Relaxed point defects in La4Bi2O9 (P1)

Each is one defect in a periodic cell, named by the atoms that it adds and removes. Nearby atoms may have rearranged, and its site needn't be the most stable one. Unless it was free, the lattice is the bulk crystal's, which may come from another functional.

Zn in place of one Bi atom (Bi7La16O36Zn, charge -1), loosely relaxed in r2SCAN:
60
Lattice="5.2116 -2.9928 8.7856 -6.417 -2.8743 8.8756 0.3817 -11.6773 0.1182" pbc="T T T"
O -1.051 -1.442 1.513
O -0.807 -4.442 1.826
O -0.78 -10.304 1.858
La 0.319 -2.787 3.111
La 0.268 -8.744 3.224
O -0.684 -12.811 4.443
O -1.002 -6.92 4.373
O 0.781 -4.024 5.038
O 0.817 -9.8 5.186
La -0.254 -5.804 6.385
La -0.08 -11.644 6.466
Bi 2.277 -3.079 6.531
Bi -3.573 -3.015 6.493
Bi 2.427 -8.908 6.606
Bi -3.367 -8.848 6.636
O -1.863 -4.381 7.331
O 4.122 -10.318 7.434
O 3.99 -4.486 7.402
O -1.667 -10.244 7.518
O -4.452 -13.116 7.621
O 4.073 -7.371 7.628
O -4.618 -7.275 7.65
O 1.194 -7.33 7.645
O 1.388 -13.17 7.655
O 4.274 -13.209 7.682
O -1.56 -13.109 7.713
O -1.71 -7.26 7.683
O -4.613 -4.262 7.904
O 1.212 -4.333 7.918
O 1.37 -10.16 8.01
O -4.429 -10.108 8.013
La -0.266 -14.587 8.897
La -0.463 -8.73 8.879
La -6.004 -14.512 8.952
La 2.938 -11.776 9.008
La -2.937 -11.737 9.042
La 2.775 -5.925 8.972
La -3.044 -5.787 9.012
O -1.422 -4.59 10.156
O 4.29 -10.278 10.348
O -1.533 -10.296 10.412
O -1.566 -13.41 10.746
O -1.655 -7.481 10.696
O -4.185 -10.942 11.137
O 1.601 -5.218 11.138
O -4.216 -4.685 11.072
O 1.655 -10.99 11.152
Zn -2.243 -15.189 11.534
Bi 2.994 -9.19 11.598
Bi 3.221 -15.108 11.717
Bi -2.814 -9.212 11.708
La -0.361 -11.799 12.022
La -0.508 -5.808 11.981
O -1.234 -15.664 13.175
O -1.544 -9.992 13.223
O 0.119 -7.034 13.888
O 0.319 -12.768 13.98
La -0.735 -14.616 15.174
La -0.854 -8.776 15.207
La -1.009 -11.691 17.666

Zn in place of one Bi atom (Bi7La16O36Zn, charge +1), loosely relaxed in r2SCAN:
60
Lattice="5.2116 -2.9928 8.7856 -6.417 -2.8743 8.8756 0.3817 -11.6773 0.1182" pbc="T T T"
O -0.73 -10.242 1.714
O -0.754 -4.392 1.902
La 0.407 -2.653 3.089
La 0.285 -8.728 3.202
O -0.668 -12.815 4.421
O -0.875 -6.798 4.38
O 1.463 -3.632 5.086
O 0.822 -9.759 5.212
Bi -3.63 -3.047 6.445
La -0.098 -11.639 6.463
La -0.278 -5.924 6.497
Bi 2.41 -8.954 6.643
Bi -3.368 -8.884 6.573
Bi 2.316 -3.103 6.856
O 3.88 -4.462 7.349
O -1.88 -4.407 7.281
O 4.15 -13.382 7.507
O 4.143 -10.384 7.485
O -1.675 -10.245 7.518
O -4.524 -13.141 7.62
O -4.605 -7.307 7.584
O 1.4 -13.245 7.69
O -1.573 -13.097 7.683
O 1.208 -7.379 7.738
O 4.111 -7.368 7.691
O -1.676 -7.267 7.681
O -4.441 -10.133 7.941
O -4.665 -4.311 7.852
O 1.341 -10.228 8.014
O 1.158 -4.395 8.013
La -0.38 -14.588 8.922
La -0.477 -8.786 8.931
La -6.169 -8.73 8.899
La -5.893 -14.547 9.025
La -2.965 -11.736 9.031
La -3.078 -5.806 8.968
La 2.932 -11.717 9.095
La 2.798 -6.042 9.078
O -1.493 -4.616 10.151
O 4.163 -4.44 10.275
O -1.571 -10.307 10.427
O 4.289 -10.231 10.375
O -1.588 -13.393 10.721
O -1.763 -7.49 10.684
O -4.356 -4.446 10.901
O -4.243 -10.894 11.067
O 1.666 -10.925 11.124
O 1.602 -5.228 11.196
Zn -2.288 -15.143 11.512
Bi 3.05 -9.107 11.639
Bi 3.201 -15.149 11.711
Bi -2.847 -9.221 11.732
La -0.354 -11.777 11.997
La -0.571 -5.823 11.976
O -1.289 -15.677 13.138
O -1.547 -10.032 13.226
O 0.344 -12.827 13.927
O 0.098 -7.061 13.862
La -0.731 -14.608 15.103
La -0.874 -8.83 15.162

Zn in place of one Bi atom (Bi7La16O36Zn, atomic moments summing to 0.9 μB), loosely relaxed in r2SCAN:
60
Lattice="5.2116 -2.9928 8.7856 -6.417 -2.8743 8.8756 0.3817 -11.6773 0.1182" pbc="T T T"
O -1.048 -1.442 1.506
O -0.752 -10.271 1.789
O -0.785 -4.421 1.865
La 0.36 -2.723 3.088
La 0.276 -8.732 3.217
O -0.673 -12.819 4.434
O -0.93 -6.835 4.37
O 1.024 -3.934 5.069
O 0.821 -9.78 5.201
La -0.252 -5.846 6.442
La -0.088 -11.646 6.468
Bi -3.598 -3.025 6.476
Bi -3.375 -8.873 6.6
Bi 2.423 -8.937 6.624
Bi 2.307 -3.085 6.666
O -1.861 -4.388 7.31
O 3.952 -4.479 7.388
O 4.132 -10.363 7.462
O -1.672 -10.245 7.516
O 4.198 -13.311 7.618
O -4.493 -13.127 7.617
O -4.609 -7.293 7.616
O 1.389 -13.197 7.664
O -1.571 -13.109 7.698
O 4.092 -7.373 7.656
O -1.683 -7.251 7.672
O 1.205 -7.348 7.679
O -4.63 -4.283 7.885
O 1.357 -10.186 8.02
O -4.439 -10.125 7.976
O 1.203 -4.351 7.976
La -0.304 -14.584 8.912
La -0.472 -8.75 8.894
La -5.955 -14.539 8.985
La -2.947 -11.735 9.033
La 2.783 -5.967 9.013
La -3.05 -5.796 8.989
La 2.924 -11.756 9.059
O -1.458 -4.593 10.157
O -1.549 -10.298 10.415
O 4.29 -10.258 10.358
O -1.569 -13.398 10.736
O -1.707 -7.478 10.683
O -4.279 -4.575 11.005
O 1.667 -10.976 11.146
O -4.207 -10.929 11.106
O 1.599 -5.203 11.172
Zn -2.265 -15.161 11.523
Bi 3.022 -9.145 11.608
Bi 3.216 -15.116 11.72
Bi -2.828 -9.214 11.714
La -0.355 -11.789 12.007
La -0.539 -5.809 11.972
O -1.283 -15.682 13.167
O -1.542 -9.999 13.221
O 0.101 -7.028 13.88
O 0.332 -12.805 13.953
La -0.738 -14.613 15.138
La -0.86 -8.797 15.187
La -0.986 -11.709 17.669
